Relaxed structures from a DFT study of CHNH adsorbed on Al-terminated RuAl(100)

They can include metastable forms and reference structures, such as a clean host or a free molecule. Learned potentials proposed many of the starting structures, and made any amorphous part.

A slab (Al48CH2NRu36), relaxed in rev-vdW-DF2 with the first 48 atoms held:
88
Lattice="10.7907 0 0 -4.1503 9.9606 0 0 0 25" pbc="T T F"
Al 0 0 6
Al 4.15 0.83 6
Al 8.3 1.66 6
Al 1.66 2.49 6
Al 5.81 3.32 6
Al -0.83 4.15 6
Al 3.32 4.98 6
Al 7.471 5.81 6
Al 0.83 6.64 6
Al 4.98 7.471 6
Al -1.66 8.3 6
Al 2.49 9.131 6
Ru 2.075 0.415 7.496
Ru 6.225 1.245 7.496
Ru -0.415 2.075 7.496
Ru 3.735 2.905 7.496
Ru 7.886 3.735 7.496
Ru 1.245 4.565 7.496
Ru 5.395 5.395 7.496
Ru -1.245 6.225 7.496
Ru 2.905 7.056 7.496
Ru 7.055 7.886 7.496
Ru 0.415 8.716 7.496
Ru 4.565 9.546 7.496
Al 0 0 8.993
Al 4.15 0.83 8.993
Al 8.3 1.66 8.993
Al 1.66 2.49 8.993
Al 5.81 3.32 8.993
Al -0.83 4.15 8.993
Al 3.32 4.98 8.993
Al 7.471 5.81 8.993
Al 0.83 6.64 8.993
Al 4.98 7.471 8.993
Al -1.66 8.3 8.993
Al 2.49 9.131 8.993
Ru 2.075 0.415 10.489
Ru 6.225 1.245 10.489
Ru -0.415 2.075 10.489
Ru 3.735 2.905 10.489
Ru 7.886 3.735 10.489
Ru 1.245 4.565 10.489
Ru 5.395 5.395 10.489
Ru -1.245 6.225 10.489
Ru 2.905 7.056 10.489
Ru 7.055 7.886 10.489
Ru 0.415 8.716 10.489
Ru 4.565 9.546 10.489
Al 0.012 0.008 11.961
Al 4.136 0.822 11.958
Al 8.313 1.651 11.983
Al 1.644 2.492 11.97
Al 5.812 3.348 11.966
Al -0.839 4.148 11.975
Al 3.319 4.994 11.973
Al 7.476 5.785 11.977
Al 0.831 6.647 11.974
Al 4.976 7.457 11.98
Al -1.644 8.299 11.972
Al 2.502 9.124 11.981
Ru 6.213 1.257 13.45
Ru 2.083 0.421 13.517
Ru 3.723 2.914 13.516
Ru 1.238 4.568 13.521
Ru 5.391 5.405 13.547
Ru -1.237 6.22 13.536
Ru 2.905 7.091 13.548
Ru 7.062 7.87 13.486
Ru 4.625 9.517 13.49
Ru -0.453 2.07 13.561
Ru 7.883 3.703 13.576
Ru 0.431 8.726 13.562
Al 0.032 0.01 14.787
Al 4.165 0.849 14.779
Al 1.64 2.488 14.783
Al 5.794 3.304 14.782
Al -0.83 4.144 14.813
Al 3.308 5.002 14.784
Al 7.466 5.818 14.789
Al 0.846 6.646 14.803
Al -1.68 8.303 14.78
Al 8.225 1.571 14.927
Al 4.959 7.429 14.93
Al 2.51 9.213 14.888
C 4.9 9.198 15.843
N 7.887 0.075 16.252
H 5.783 9.364 16.533
H 7.734 0.106 17.269

A slab (Al48CH2NRu36), relaxed in rev-vdW-DF2 with the first 48 atoms held:
88
Lattice="10.7907 0 0 -4.1503 9.9606 0 0 0 25" pbc="T T F"
Al 0 0 6
Al 4.15 0.83 6
Al 8.3 1.66 6
Al 1.66 2.49 6
Al 5.81 3.32 6
Al -0.83 4.15 6
Al 3.32 4.98 6
Al 7.471 5.81 6
Al 0.83 6.64 6
Al 4.98 7.471 6
Al -1.66 8.3 6
Al 2.49 9.131 6
Ru 2.075 0.415 7.496
Ru 6.225 1.245 7.496
Ru -0.415 2.075 7.496
Ru 3.735 2.905 7.496
Ru 7.886 3.735 7.496
Ru 1.245 4.565 7.496
Ru 5.395 5.395 7.496
Ru -1.245 6.225 7.496
Ru 2.905 7.056 7.496
Ru 7.055 7.886 7.496
Ru 0.415 8.716 7.496
Ru 4.565 9.546 7.496
Al 0 0 8.993
Al 4.15 0.83 8.993
Al 8.3 1.66 8.993
Al 1.66 2.49 8.993
Al 5.81 3.32 8.993
Al -0.83 4.15 8.993
Al 3.32 4.98 8.993
Al 7.471 5.81 8.993
Al 0.83 6.64 8.993
Al 4.98 7.471 8.993
Al -1.66 8.3 8.993
Al 2.49 9.131 8.993
Ru 2.075 0.415 10.489
Ru 6.225 1.245 10.489
Ru -0.415 2.075 10.489
Ru 3.735 2.905 10.489
Ru 7.886 3.735 10.489
Ru 1.245 4.565 10.489
Ru 5.395 5.395 10.489
Ru -1.245 6.225 10.489
Ru 2.905 7.056 10.489
Ru 7.055 7.886 10.489
Ru 0.415 8.716 10.489
Ru 4.565 9.546 10.489
Al 4.152 0.835 11.969
Al 8.299 1.655 11.969
Al 1.667 2.501 11.981
Al 5.797 3.318 11.972
Al -0.827 4.154 11.969
Al 3.317 4.976 11.976
Al 7.468 5.823 11.972
Al 0.833 6.627 11.972
Al 4.985 7.478 11.978
Al -1.664 8.298 11.969
Al 2.503 9.133 11.972
Al 6.632 9.948 11.98
Ru 2.06 0.427 13.483
Ru 6.224 1.246 13.527
Ru -0.399 2.066 13.484
Ru 7.875 3.743 13.517
Ru 5.394 5.397 13.528
Ru -1.244 6.224 13.527
Ru 2.908 7.055 13.528
Ru 0.426 8.709 13.518
Ru 3.709 2.9 13.556
Ru 1.25 4.539 13.556
Ru 7.053 7.909 13.562
Ru 4.587 9.553 13.562
Al 4.119 0.819 14.78
Al 8.325 1.677 14.773
Al 5.796 3.315 14.789
Al -0.829 4.118 14.78
Al 3.32 4.98 14.807
Al 7.472 5.823 14.792
Al 0.83 6.626 14.789
Al 4.981 7.472 14.809
Al -1.655 8.33 14.773
Al 2.501 9.137 14.792
Al 0.022 0.034 14.957
Al 1.642 2.464 14.994
N 0.431 0.651 16.81
C 1.159 1.742 16.852
H 0.148 0.231 17.705
H 1.406 2.116 17.864

A slab (Al48CH2NRu36), relaxed in rev-vdW-DF2 with the first 48 atoms held:
88
Lattice="10.7907 0 0 -4.1503 9.9606 0 0 0 25" pbc="T T F"
Al 0 0 6
Al 4.15 0.83 6
Al 8.3 1.66 6
Al 1.66 2.49 6
Al 5.81 3.32 6
Al -0.83 4.15 6
Al 3.32 4.98 6
Al 7.471 5.81 6
Al 0.83 6.64 6
Al 4.98 7.471 6
Al -1.66 8.3 6
Al 2.49 9.131 6
Ru 2.075 0.415 7.496
Ru 6.225 1.245 7.496
Ru -0.415 2.075 7.496
Ru 3.735 2.905 7.496
Ru 7.886 3.735 7.496
Ru 1.245 4.565 7.496
Ru 5.395 5.395 7.496
Ru -1.245 6.225 7.496
Ru 2.905 7.056 7.496
Ru 7.055 7.886 7.496
Ru 0.415 8.716 7.496
Ru 4.565 9.546 7.496
Al 0 0 8.993
Al 4.15 0.83 8.993
Al 8.3 1.66 8.993
Al 1.66 2.49 8.993
Al 5.81 3.32 8.993
Al -0.83 4.15 8.993
Al 3.32 4.98 8.993
Al 7.471 5.81 8.993
Al 0.83 6.64 8.993
Al 4.98 7.471 8.993
Al -1.66 8.3 8.993
Al 2.49 9.131 8.993
Ru 2.075 0.415 10.489
Ru 6.225 1.245 10.489
Ru -0.415 2.075 10.489
Ru 3.735 2.905 10.489
Ru 7.886 3.735 10.489
Ru 1.245 4.565 10.489
Ru 5.395 5.395 10.489
Ru -1.245 6.225 10.489
Ru 2.905 7.056 10.489
Ru 7.055 7.886 10.489
Ru 0.415 8.716 10.489
Ru 4.565 9.546 10.489
Al 0.081 0.004 11.969
Al 4.149 0.822 11.995
Al 8.273 1.736 11.969
Al 1.681 2.485 11.967
Al 5.816 3.325 11.996
Al -0.843 4.168 11.967
Al 3.333 4.963 11.968
Al 7.464 5.806 11.994
Al 0.809 6.645 11.968
Al 5.002 7.402 11.964
Al -1.658 8.308 11.996
Al 2.418 9.124 11.964
Ru 4.571 9.554 13.248
Ru -0.416 2.073 13.456
Ru 3.742 2.899 13.54
Ru 1.242 4.561 13.523
Ru -1.253 6.229 13.54
Ru 2.906 7.056 13.467
Ru 2.061 0.415 13.58
Ru 6.278 1.203 13.586
Ru 7.891 3.722 13.58
Ru 5.388 5.412 13.581
Ru 6.997 7.918 13.586
Ru 0.434 8.715 13.581
Al 4.169 0.83 14.812
Al 1.636 2.485 14.792
Al 5.816 3.304 14.805
Al -0.826 4.127 14.792
Al 3.309 4.999 14.788
Al 7.463 5.827 14.812
Al 0.851 6.637 14.788
Al -1.677 8.299 14.805
Al 10.704 0.039 14.936
Al 8.37 1.595 14.937
Al 4.896 7.554 14.9
Al 2.601 9.084 14.901
C 9.097 0.155 16.22
N 4.102 8.848 16.229
H 9.326 0.496 17.247
H 3.895 8.537 17.187
